Relaxed structures: amorphous SiO2/HfO2 with an oxide layer of 75% W and 25% Mg

Each slab has the added oxide between SiO2 below and HfO2 above. Learned potentials melted, quenched and relaxed it. DFT then relaxed only its middle, for up to 12 steps.

A slab (Hf24Mg2O116Si24W6), relaxed in r2SCAN:
172
Lattice="10.5 0 0 0 10.5 0 0 0 30" pbc="T T F"
O 0.204 5.249 5.152
O 2.096 7.242 5.286
O 9.776 2.42 5.407
O 10 7.893 5.508
O 7.37 8.236 5.491
O 7.091 1.838 5.553
O 4.869 7.239 5.622
O 8.949 10.359 5.617
Si 0.604 6.722 5.773
Si 8.625 1.405 6.039
Si 10.411 3.842 5.989
Si 3.409 7.758 6.13
Si 8.78 8.806 6.089
O 4.255 3.054 6.158
O 3.461 9.398 6.155
Si 6.324 7.329 6.343
Si 5.748 2.313 6.44
O 7.015 5.874 6.533
O 1.421 3.504 6.572
O 9.135 4.276 6.902
O 5.224 0.851 6.962
O 2.651 1.291 7.149
Si 2.862 2.906 7.079
Si 3.783 0.12 7.186
O 6.499 3.457 7.312
Si 7.624 4.631 7.356
O 0.657 6.54 7.39
O 3.221 7.095 7.609
O 8.755 1.414 7.682
O 8.639 8.682 7.738
O 6.136 8.044 7.807
Si 1.826 6.92 8.432
O 3.176 3.6 8.537
O 3.758 9.966 8.647
Si 7.291 8.768 8.697
O 7.843 4.937 8.92
O 7.026 10.352 8.945
Si 8.087 1.067 9.117
O 1.656 8.371 9.184
O 2.005 5.765 9.511
O 7.333 2.377 9.716
Si 2.561 4.299 9.844
Si 2.77 9.4 9.802
Si 7.878 3.846 10.118
O 7.602 7.996 10.071
O 9.215 0.607 10.182
O 2.082 0.19 10.511
O 1.428 3.395 10.599
O 9.432 3.821 10.636
O 3.566 8.639 11.022
O 3.517 4.305 11.2
O 7.366 4.549 11.519
O 9.344 6.379 11.454
Si 8.396 7.696 11.463
Si 9.428 0.087 11.687
O 9.368 8.98 11.754
Si 8.984 4.841 11.85
Si 2.283 3.541 12.009
Si 1.875 0.646 12.056
O 0.283 0.672 12.321
O 2.569 2.031 12.506
O 1.869 7.152 12.593
O 7.337 7.469 12.636
O 8.25 0.662 12.69
W 3.131 8.248 12.835
O 2.576 10.058 13.027
O 1.632 4.444 13.149
O 9.495 4.352 13.277
O 4.639 7.441 13.317
Si 0.361 4.555 14.175
O 6.428 9.512 14.33
W 7.559 0.365 14.386
Hf 6.453 7.32 14.37
O 0.2 6.096 14.698
O 6.704 1.759 14.844
O 2.791 8.446 14.925
O 5.799 5.522 14.986
O 0.518 3.509 15.322
O 8.238 7.227 15.359
O 8.78 -0.001 15.665
O 1.239 0.373 15.699
Si 9.75 6.8 15.784
W 2.496 9.726 16.146
O 4.584 2.786 16.183
O 5.47 7.963 16.231
O 10.455 8.196 16.282
O 4.027 0.207 16.494
Mg 0.637 2.107 16.485
Hf 5.278 4.698 16.592
O 7.111 3.773 17.046
O 9.644 5.853 17.11
O 9.298 2.208 17.249
O 3.545 5.511 17.303
Hf 9.258 9.355 17.318
W 4.07 1.83 17.619
O 2.349 2.027 17.671
O 2.088 9.186 17.746
O 6.389 6.024 17.837
O 7.341 9.081 17.775
W 6.041 7.761 17.895
W 8.004 2.828 18.221
O 6.826 1.391 18.292
O 10.018 0.092 18.593
O 4.642 3.301 18.631
Si 2.571 5.612 18.556
O 1.373 4.432 18.669
O 4.432 7.907 18.729
O 1.574 6.87 18.826
Hf 10.2 5.926 18.948
O 9.584 7.914 19.039
O 9.36 3.98 19.139
O 4.528 0.68 19.186
Mg 1.464 8.796 19.623
O 6.853 3.954 19.874
O 6.698 7.802 19.911
O 3.305 5.264 20.008
O 1.572 0.471 20.162
Hf 6.598 0.671 20.199
O 8.336 1.95 20.237
Hf 10.041 0.569 20.512
Hf 1.595 3.846 20.613
Hf 4.905 3.973 20.561
O 8.663 5.984 20.58
Hf 4.769 7.752 20.723
O 8.136 9.976 20.661
Hf 8.625 8.017 20.788
O 3.072 8.925 20.776
Hf 3.372 0.448 20.862
O 3.17 2.651 20.906
Hf 8.53 4.038 20.945
O 0.188 2.514 21.223
O 0.563 5.461 21.157
O 0.02 9.159 21.199
O 5.483 9.633 21.241
O 5.69 2.127 21.272
O 5.451 5.836 21.302
O 4.241 0.576 22.86
O 9.493 0.577 22.859
O 4.241 4.076 22.862
O 9.492 4.075 22.856
O 4.242 7.575 22.858
O 9.491 7.582 22.858
O 1.52 0.58 23.053
O 6.77 0.574 23.059
O 1.52 4.079 23.055
O 6.768 4.073 23.055
O 1.519 7.581 23.05
O 6.769 7.577 23.057
Hf 0.406 2.329 23.341
Hf 5.654 2.323 23.345
Hf 0.406 5.831 23.339
Hf 5.655 5.825 23.343
Hf 0.403 9.331 23.339
Hf 5.655 9.326 23.344
Hf 2.989 0.577 24.445
Hf 8.243 0.575 24.447
Hf 2.992 4.078 24.446
Hf 8.242 4.074 24.442
Hf 2.989 7.579 24.442
Hf 8.242 7.578 24.445
O 4.286 2.326 24.818
O 9.537 2.329 24.815
O 4.288 5.83 24.818
O 9.538 5.83 24.812
O 4.28 9.326 24.812
O 9.533 9.331 24.814
O 1.844 2.33 24.87
O 7.096 2.326 24.872
O 1.846 5.831 24.866
O 7.098 5.825 24.867
O 1.839 9.33 24.869
O 7.091 9.326 24.877

A slab (Hf24Mg2O116Si24W6), relaxed in r2SCAN:
172
Lattice="10.5 0 0 0 10.5 0 0 0 30" pbc="T T F"
O 7.592 0.254 5.231
O 5.003 0.852 5.222
O 8.409 8.034 5.237
O 2.281 0.068 5.508
O 10.147 10.115 5.457
O 7.334 5.437 5.609
O 4.732 4.597 5.671
O 6.743 2.852 5.777
Si 8.635 9.6 5.759
Si 6.46 1.243 5.892
O 2.041 4.934 5.945
Si 3.574 0.929 6.02
O 3.147 2.494 5.975
O 9.927 5.965 6.042
Si 8.407 6.592 6.067
Si 6.264 4.363 6.227
Si 3.355 4.049 6.36
Si 0.918 10.482 6.406
Si 0.693 5.272 6.813
O 0.814 1.424 7.128
O 8.428 9.501 7.368
O 3.861 0.274 7.496
O 6.341 0.931 7.484
O 0.218 3.897 7.478
O 7.872 6.981 7.559
O 0.94 9.397 7.61
O 5.873 8.886 7.675
O 6.105 4.55 7.859
O 3.555 4.084 7.986
O 1.153 6.205 8.04
Si 7.405 8.448 8.064
Si 5.293 10.36 8.137
Si 0.314 2.493 8.219
O 9.287 2.164 8.612
Si 4.897 4.13 8.899
Si 0.654 9.46 9.234
O 9.806 10.292 9.516
O 1.165 2.59 9.633
O 5.314 2.726 9.577
Si 0.785 6.449 9.565
O 5.218 0.121 9.711
O 0.346 7.971 9.733
O 7.45 8.6 9.669
Si 9.049 1.169 9.877
O 4.769 5.17 10.076
O 7.495 1.176 10.154
O 1.863 10.007 10.2
Si 5.924 1.462 10.347
O 10.077 5.637 10.327
O 2.127 6.026 10.353
O 5.459 7.416 11.046
Si 6.826 8.289 11.131
O 9.812 1.67 11.223
Si 0.74 2.441 11.218
Si 5.105 5.888 11.463
Si 2.386 9.625 11.718
O 2.624 8.059 11.837
O 5.634 1.518 11.93
Si 10.319 5.301 11.892
Si 2.383 6.505 11.886
O 7.957 7.386 11.855
O 0.369 3.804 12.022
O 6.45 9.567 12.036
O 3.809 10.247 12.114
O 1.866 1.806 12.18
O 6.398 5.264 12.201
O 3.755 5.805 12.38
Si 5.301 0.077 12.627
O 0.958 6.2 12.631
O 8.973 5.213 12.831
Si 7.587 6.174 12.88
O 1.293 9.979 12.87
W 1.535 1.049 13.961
O 5.401 0.094 14.219
O 0.411 2.342 14.342
Mg 9.623 3.796 14.261
O 7.19 6.689 14.294
O 3.017 1.347 14.78
O 8.243 2.722 15.079
O 0.697 10.384 15.345
O 10.225 5.13 15.527
O 3.392 9.255 15.62
Mg 7.332 7.853 15.741
O 0.892 7.62 15.999
O 8.894 8.99 15.992
W 4.73 10.249 16.01
O 6.003 1.507 16.3
O 5.979 9.091 16.414
W 0.054 9.139 16.476
W 7.542 2.283 16.646
O 2.125 5.496 17.032
W 0.452 5.835 16.986
O 7.365 6.365 16.989
O 7.295 3.837 17.501
O 8.631 1.17 17.556
O 4.205 0.335 17.711
O 4.732 4.159 17.727
W 5.974 5.516 17.72
O 4.863 6.944 17.89
O 10.158 7.318 18.05
O 0.149 9.998 18.068
O 10.384 4.574 18.25
Hf 9.397 0.474 19.508
O 6.228 5.37 19.48
O 5.644 2.089 19.593
O 3.039 9.077 19.645
O 8.24 9.207 19.586
O 5.574 9.285 19.625
Hf 4.363 0.454 19.702
O 3.117 2.289 19.667
O 8.306 2.301 19.764
Hf 4.524 3.792 19.811
O 3.487 5.674 19.845
Hf 4.438 7.597 19.787
Hf 9.596 7.689 19.946
Hf 9.634 3.835 19.956
O 8.78 5.761 19.979
O 0.266 1.881 20.111
O 0.074 9.576 20.61
O 0.844 7.17 20.832
O 0.776 4.176 21.07
Hf 6.939 2.139 21.244
Hf 1.877 2.318 21.196
O 5.931 7.336 21.177
Hf 1.85 9.063 21.233
Hf 6.946 9.259 21.193
Hf 2.119 5.683 21.276
Hf 7.226 5.683 21.293
O 5.9 3.956 21.39
O 2.831 0.439 21.547
O 5.74 0.44 21.471
O 8.34 0.441 21.594
O 3.224 3.881 21.705
O 8.46 3.94 21.749
O 3.224 7.482 21.724
O 8.413 7.54 21.734
O 2 2.198 23.354
O 7.249 2.202 23.365
O 1.998 5.702 23.358
O 7.245 5.704 23.371
O 1.996 9.193 23.354
O 7.243 9.197 23.367
O 4.529 2.197 23.555
O 9.776 2.199 23.559
O 4.528 5.698 23.552
O 9.774 5.699 23.559
O 4.525 9.195 23.56
O 9.772 9.195 23.563
Hf 3.416 0.446 23.837
Hf 8.664 0.447 23.849
Hf 3.414 3.947 23.837
Hf 3.411 7.446 23.84
Hf 8.662 3.948 23.852
Hf 8.658 7.447 23.853
Hf 0.754 2.195 24.942
Hf 5.999 2.196 24.949
Hf 0.748 5.696 24.945
Hf 0.752 9.193 24.944
Hf 5.993 5.697 24.952
Hf 5.997 9.195 24.952
O 2.047 0.444 25.308
O 7.294 0.449 25.32
O 2.047 3.943 25.311
O 7.293 3.944 25.326
O 2.047 7.449 25.318
O 7.293 7.451 25.332
O 4.852 0.448 25.371
O 10.107 0.447 25.372
O 4.85 3.949 25.369
O 10.106 3.949 25.373
O 4.85 7.443 25.371
O 10.105 7.444 25.376

A slab (Hf24Mg2O116Si24W6), relaxed in r2SCAN:
172
Lattice="10.5 0 0 0 10.5 0 0 0 30" pbc="T T F"
O 1.678 7.81 5.07
O 2.26 10.498 5.303
O 1.025 2.388 5.512
O 9.948 6.637 5.535
O 1.518 5.007 5.567
O 4.038 8.484 5.722
O 7.526 5.428 5.841
Si 2.509 8.99 5.828
Si 1.042 6.544 5.851
Si 2.102 1.363 6.178
O 3.497 2.172 6.168
O 5.747 3.474 6.242
O 5.216 6.1 6.202
O 5.687 0.768 6.328
Si 0.705 3.779 6.287
O 9.637 4.157 6.261
Si 9.001 5.64 6.389
Si 6.244 4.941 6.688
Si 4.938 7.596 6.73
Si 4.978 2.168 6.782
O 6.199 8.6 7.002
O 2.074 9.091 7.38
O 1.365 6.654 7.45
Si 6.011 10.142 7.469
O 1.629 1.094 7.726
O 0.963 3.523 7.889
O 8.922 6.267 7.881
O 7.383 0.137 8.137
O 4.189 7.248 8.098
O 9.574 1.588 8.186
O 6.573 4.87 8.295
O 4.911 2.234 8.425
Si 1.471 7.997 8.376
Si 0.591 2.062 8.53
O 4.709 10.22 8.495
O 10.448 8.305 8.803
Si 8.236 1.189 9.005
O 7.476 2.586 9.213
Si 9.462 7.066 9.174
Si 4.618 1.009 9.489
Si 6.933 4.025 9.633
Si 3.877 7.318 9.68
O 2.339 7.818 9.721
O 0.907 2.121 10.09
O 10.279 5.974 10.086
O 8.281 7.689 10.109
O 3.24 1.091 10.344
O 8.666 0.487 10.377
O 4.005 5.905 10.429
O 8.047 4.744 10.533
O 4.84 8.277 10.534
O 5.783 0.917 10.591
O 5.671 3.913 10.645
O 3.04 3.627 10.872
Si 2.267 2.223 10.971
Si 4.305 4.54 11.193
Si 9.412 5.228 11.245
Si 8.289 7.813 11.746
O 10.188 3.953 11.84
Si 8.711 0.264 11.969
Si 5.231 8.374 12.102
Si 5.741 0.786 12.23
O 9.051 9.18 12.207
O 9.001 6.436 12.287
O 6.759 7.871 12.279
O 1.669 2.183 12.472
O 4.976 9.884 12.537
O 9.744 1.335 12.576
O 7.298 0.599 12.664
Si 0.131 2.662 12.753
O 4.503 4.781 12.848
O 5.111 2.056 12.918
O 4.279 7.412 13.036
Mg 6.033 3.366 13.886
O 7.889 3.917 14.109
O 0.027 3.263 14.242
W 4.269 6.013 14.318
O 5.841 5.918 14.943
O 5.205 0.132 15.042
W 9.204 4.121 15.303
O 9.68 5.747 15.323
O 10.2 0.489 15.39
O 3.379 4.863 15.412
O 3.429 7.458 15.475
O 5.692 2.73 15.809
O 3.034 2.18 16.125
W 4.591 1.219 16.203
O 10.306 3.037 16.657
O 8.011 4.021 16.792
W 10.264 1.248 16.911
O 3.654 9.975 16.964
W 3.432 8.215 17.106
Hf 3.02 3.909 17.338
O 1.285 0.732 17.735
O 8.694 0.859 17.74
Hf 6.494 3.263 17.688
O 1.608 5.124 17.76
O 5.33 1.393 17.881
O 4.918 4.497 17.985
O 4.765 7.444 17.983
O 2.008 7.801 18.068
O 2.792 2.79 19.089
O 7.101 2.35 19.383
O 10.296 2.195 19.532
O 7.06 4.903 19.506
Hf 1.31 6.114 19.456
O 7.119 7.304 19.546
O 9.968 7.364 19.514
O 9.939 4.981 19.602
Hf 5.238 6.058 19.572
O 6.865 10.211 19.653
O 10.342 10.185 19.674
O 3.32 10.409 19.689
Mg 5.155 0.826 19.81
Hf 8.584 0.915 19.849
Hf 1.567 1.023 19.762
O 3.294 5.47 19.773
W 8.563 6.265 20.152
O 4.898 7.74 20.718
O 1.711 7.75 20.767
O 4.951 2.51 20.927
Hf 3.251 3.692 20.935
Hf 6.733 8.876 21.039
Hf 6.76 3.47 21.078
Hf 10.317 3.478 21.063
Hf 10.407 8.829 21.059
Hf 3.321 9.01 21.09
O 1.633 2.423 21.323
O 1.392 4.96 21.345
O 8.54 2.383 21.403
O 5.213 4.997 21.425
O 8.593 7.49 21.53
O 8.576 10.063 21.519
O 8.485 4.978 21.562
O 5.114 10.125 21.586
O 1.526 10.181 21.555
O 3.307 3.779 23.189
O 6.809 3.779 23.191
O 10.309 3.781 23.192
O 3.309 9.029 23.178
O 6.806 9.031 23.179
O 10.309 9.034 23.177
O 3.308 1.055 23.373
O 6.808 1.056 23.376
O 10.308 1.06 23.374
O 3.309 6.303 23.384
O 6.809 6.304 23.382
O 10.309 6.306 23.372
Hf 1.558 5.189 23.673
Hf 5.059 5.189 23.674
Hf 8.559 5.188 23.674
Hf 1.558 10.441 23.66
Hf 5.057 10.439 23.659
Hf 8.558 10.442 23.659
Hf 3.308 2.521 24.768
Hf 6.808 2.521 24.771
Hf 10.309 2.522 24.772
Hf 3.309 7.777 24.765
Hf 6.81 7.778 24.765
Hf 10.309 7.776 24.759
O 1.56 3.815 25.145
O 5.057 3.814 25.143
O 8.557 3.814 25.147
O 1.557 9.067 25.131
O 5.056 9.068 25.132
O 8.555 9.067 25.128
O 1.558 1.372 25.191
O 5.057 1.373 25.189
O 8.558 1.372 25.193
O 1.554 6.627 25.194
O 5.059 6.628 25.197
O 8.562 6.628 25.194

A slab (Hf24Mg2O116Si24W6), relaxed in r2SCAN:
172
Lattice="10.5 0 0 0 10.5 0 0 0 30" pbc="T T F"
O 5.72 2.302 5.14
O 0.426 2.668 5.075
O 3.056 2.138 5.197
O 8.345 2.953 5.227
O 6.562 4.777 5.705
Si 6.883 3.196 5.835
Si 9.728 3.36 5.935
Si 4.426 1.811 5.988
Si 1.737 2.535 6.03
O 4.343 6.039 6.03
O 10.031 4.957 6.06
O 3.531 8.483 6.108
O 1.696 6.511 6.209
O 4.562 0.267 6.364
Si 3.181 6.99 6.61
O 1.871 3.975 6.799
Si 5.746 5.693 6.754
Si 0.891 5.282 6.9
O 1.403 1.349 7.107
O 6.633 6.939 7.242
Si 4.098 9.515 7.231
O 4.299 2.592 7.411
O 6.863 2.815 7.43
O 9.836 2.84 7.49
O 9.449 0.381 7.964
Si 0.095 1.511 8.062
O 5.412 4.876 8.116
O 5.341 8.984 8.12
Si 5.512 3.273 8.23
O 3.284 7.019 8.244
O 7.892 8.933 8.292
O 0.522 5.616 8.439
Si 6.588 8.017 8.446
O 2.936 9.624 8.382
Si 8.538 10.165 9.058
Si 2.782 8.255 9.217
O 1.221 7.984 9.466
O 0.486 1.67 9.619
O 5.279 2.856 9.743
O 7.387 0.581 9.774
Si 0.645 6.506 9.774
O 6.589 7.175 9.848
O 9.446 9.589 10.248
O 9.678 6.723 10.411
O 3.596 8.362 10.591
O 1.618 5.915 10.959
Si 0.484 1.942 11.232
O 6.231 4.763 11.218
Si 6.826 0.499 11.307
Si 5.534 3.277 11.272
Si 6.496 6.365 11.265
O 5.667 9.851 11.372
O 2.025 2.269 11.644
O 9.999 3.081 11.687
Si 4.675 8.629 11.749
O 6.341 1.958 11.794
Si 9.5 9.936 11.819
O 0.158 0.519 12.038
Si 9.374 6.999 11.973
O 5.374 7.2 12.074
O 4.247 3.391 12.218
O 7.851 6.524 12.17
O 8.045 0.015 12.271
O 9.718 8.48 12.522
Si 1.49 5.9 12.593
Si 2.775 3.069 12.818
O 10.323 5.944 12.814
Mg 9.436 4.106 13.147
O 2.056 4.506 13.144
O 3.945 9.016 13.138
O 2.074 7.181 13.378
O 7.625 3.378 13.569
O 2.763 2.225 14.202
O 5.363 4.42 14.539
O 1.83 9.97 14.505
W 2.901 8.508 14.595
O 5.751 1.524 14.919
W 6.608 3.055 14.946
O 9.774 4.303 15.003
O 3.931 6.701 15.244
Hf 1.979 1.175 15.686
O 4.029 9.231 15.75
O 8.171 2.386 16.025
O 1.599 7.92 16.028
Si 9.667 3.258 16.148
W 4.603 5.276 16.083
O 0.385 2.199 16.217
O 9.415 8.582 16.248
Mg 5.253 0.187 16.398
O 3.295 4.261 16.458
O 6.751 9.263 16.551
O 6.295 3.947 16.664
O 3.348 1.002 17.152
O 1.163 10.284 17.163
W 0.472 8.523 17.302
O 9.252 3.9 17.629
W 8.012 8.638 17.6
O 5.195 6.004 17.69
O 6.264 1.044 17.912
O 7.916 6.885 17.94
Hf 7.371 2.744 18.033
O 0.04 6.854 17.982
O 2.433 6.247 18.159
O 9.507 9.332 18.514
Hf 2.487 0.182 18.845
Hf 9.42 5.536 18.96
O 1.423 8.834 19.086
O 7.176 9.276 19.26
O 4.251 9.438 19.316
O 5.891 3.207 19.38
O 3.757 4.218 19.422
O 0.706 4.405 19.47
O 7.654 4.751 19.546
Hf 5.627 5.386 19.536
O 8.271 1.942 19.648
W 2.35 5.454 19.642
Hf 5.789 0.358 19.754
O 3.91 1.278 19.918
O 1.22 1.359 19.932
O 3.909 6.4 20.396
O 9.313 7.008 20.468
O 6.23 7.02 20.596
O 1.455 6.554 20.828
Hf 0.65 2.927 20.935
Hf 0.572 8.34 20.897
Hf 4.336 2.89 20.951
Hf 7.493 3.126 21.001
Hf 7.76 8.239 20.96
Hf 4.263 8.269 20.961
O 6.027 1.645 21.326
O 2.388 3.808 21.454
O 9.405 3.853 21.459
O 5.788 4.336 21.525
O 2.435 9.19 21.456
O 5.909 9.442 21.466
O 9.423 9.404 21.503
O 0.649 2.919 23.124
O 4.151 2.919 23.121
O 7.659 2.917 23.125
O 0.649 8.171 23.114
O 4.15 8.171 23.114
O 7.654 8.166 23.116
O 0.649 0.198 23.308
O 4.153 0.198 23.31
O 7.652 0.194 23.306
O 0.647 5.445 23.316
O 4.149 5.444 23.318
O 7.652 5.444 23.317
Hf 2.397 4.33 23.607
Hf 5.9 4.332 23.608
Hf 9.399 4.327 23.611
Hf 2.399 9.583 23.594
Hf 5.901 9.581 23.598
Hf 9.4 9.577 23.594
Hf 0.649 1.662 24.704
Hf 4.152 1.666 24.703
Hf 7.653 1.659 24.703
Hf 0.648 6.918 24.7
Hf 4.147 6.92 24.701
Hf 7.65 6.917 24.703
O 2.4 0.516 25.123
O 5.904 0.516 25.126
O 9.398 0.511 25.124
O 2.401 2.957 25.078
O 5.899 2.958 25.078
O 9.4 2.954 25.086
O 2.397 5.769 25.131
O 5.899 5.772 25.13
O 9.397 5.768 25.134
O 2.396 8.211 25.067
O 5.896 8.212 25.073
O 9.4 8.209 25.072

A slab (Hf24Mg2O116Si24W6), relaxed in r2SCAN:
172
Lattice="10.5 0 0 0 10.5 0 0 0 30" pbc="T T F"
O 8.34 2.939 5.082
O 9.342 5.638 5.322
O 2.795 9.296 5.513
O 0.24 7.899 5.646
O 4.373 0.968 5.67
O 0.444 3.66 5.681
Si 9.357 4.074 5.768
O 2.63 5.498 5.787
O 7.881 7.636 6.043
O 5.598 9.187 6.093
O 5.832 3.13 6.211
Si 9.432 7.019 6.189
Si 4.148 9.952 6.218
O 2.979 3.093 6.287
Si 1.805 4.212 6.412
O 5.072 6.774 6.38
Si 1.552 8.604 6.385
Si 4.413 2.364 6.519
Si 7.42 2.819 6.491
Si 6.339 7.835 6.657
Si 3.541 6.37 6.835
O 8.438 3.956 7.167
O 2.469 7.542 7.25
O 0.802 9.751 7.249
O 7.462 1.465 7.424
O 9.897 6.681 7.73
O 3.784 10.035 7.81
O 1.189 4.68 7.869
O 4.423 2.023 8.107
O 3.766 5.393 8.11
O 6.7 7.83 8.234
Si 0.62 0.262 8.488
O 9.77 1.144 8.475
O 1.883 1.278 8.489
Si 3.447 0.871 8.672
Si 0.252 5.694 8.73
Si 8.202 1.289 8.878
O 8.037 2.768 9.506
Si 4.449 5.109 9.542
O 5.696 4.072 9.575
O 1.027 6.904 9.59
Si 6.048 7.725 9.739
O 0.842 9.722 9.731
O 9.913 4.905 9.825
O 5.184 9.055 9.92
O 5.003 6.539 9.978
O 7.613 0.331 10.063
O 3.839 0.736 10.219
Si 0.481 8.249 10.318
Si 6.936 3.49 10.436
O 9.366 8.272 10.423
O 3.306 4.581 10.568
O 7.079 7.502 10.963
Si 4.498 10 11.014
O 7.732 4.647 11.198
Si 9.354 4.741 11.35
O 6.481 2.32 11.463
Si 7.007 0.804 11.55
Si 8.527 7.608 11.627
O 3.329 9.312 11.827
O 0.975 8.253 11.869
O 5.718 10.435 11.978
O 9.395 6.272 12.09
O 10.137 3.651 12.158
W 3.05 4.487 12.441
Si 1.883 9.445 12.542
O 1.157 0.312 12.72
O 8.108 0.51 12.725
O 2.452 2.908 12.945
Mg 0.617 2.151 13.021
O 1.905 5.719 12.999
O 8.424 8.428 13.034
O 4.553 4.774 13.198
Mg 0.319 6.459 13.755
Si 8.136 9.814 13.827
O 7.641 3.498 13.928
O 2.273 8.648 13.937
O 10.117 2.459 14.738
O 6.739 9.802 14.694
O 9.606 5.342 14.8
O 9.345 9.947 14.936
W 8.905 3.717 15.045
O 1.282 7.137 15.599
O 4.121 9.732 15.623
W 2.464 8.857 15.737
O 1.218 9.975 16.199
W 5.876 9.881 16.405
O 8.076 3.452 16.719
W 9.573 9.974 16.814
O 7.77 9.983 17.008
O 2.916 5.136 17.064
W 1.644 6.237 17.246
O 2.993 7.898 17.168
O 5.501 0.77 17.393
O 5.641 8.438 17.378
O 10.125 0.981 17.504
O 0.263 5.093 17.505
O 10.075 8.418 17.543
O 5.885 4.731 17.848
Si 7.236 3.891 18.033
O 6.745 2.631 19.011
O 8.19 4.798 19.007
O 1.528 6.926 18.974
O 1.276 2.831 19.272
O 3.903 10.026 19.325
O 9.299 2.686 19.438
Hf 10.329 4.433 19.436
O 3.934 6.398 19.43
Hf 4.975 8.209 19.44
O 1.228 9.929 19.381
O 9.194 9.986 19.422
O 4.164 2.958 19.556
Hf 5.242 1.132 19.685
Hf 0.11 1.16 19.693
Hf 5.147 4.814 19.715
Hf 10.446 8.304 19.726
O 9.731 6.441 19.775
O 6.338 9.685 19.815
O 6.409 6.906 19.964
O 1.386 4.788 20.801
Hf 8.029 6.183 20.834
Hf 7.864 2.917 20.869
Hf 2.58 2.974 20.856
Hf 2.518 6.455 20.919
Hf 2.582 9.957 20.902
Hf 7.906 10.065 20.953
O 6.663 1.274 21.135
O 6.605 4.539 21.089
O 1.471 1.206 21.208
O 1.343 8.158 21.217
O 3.971 1.123 21.342
O 3.96 8.221 21.291
O 8.883 8.209 21.311
O 9.232 1.145 21.386
O 9.228 4.5 21.387
O 3.829 4.728 21.408
O 2.758 2.909 23.035
O 8.01 2.909 23.025
O 2.76 6.408 23.036
O 8.011 6.409 23.025
O 2.758 9.911 23.035
O 8.009 9.91 23.025
O 0.037 2.906 23.225
O 5.284 2.905 23.23
O 0.038 6.406 23.223
O 5.285 6.404 23.228
O 0.036 9.905 23.226
O 5.284 9.905 23.23
Hf 4.171 1.155 23.522
Hf 9.424 1.155 23.51
Hf 4.171 4.654 23.521
Hf 9.423 4.655 23.509
Hf 4.173 8.155 23.52
Hf 9.424 8.155 23.509
Hf 1.506 2.904 24.618
Hf 6.761 2.904 24.612
Hf 1.506 6.404 24.617
Hf 6.76 6.404 24.611
Hf 1.506 9.904 24.618
Hf 6.76 9.904 24.612
O 0.36 1.155 25.038
O 2.801 1.158 24.994
O 5.614 1.154 25.043
O 8.053 1.157 24.982
O 0.359 4.656 25.039
O 2.801 4.655 24.993
O 5.613 4.655 25.043
O 8.053 4.657 24.98
O 0.359 8.154 25.04
O 2.801 8.157 24.991
O 5.613 8.154 25.043
O 8.053 8.156 24.979
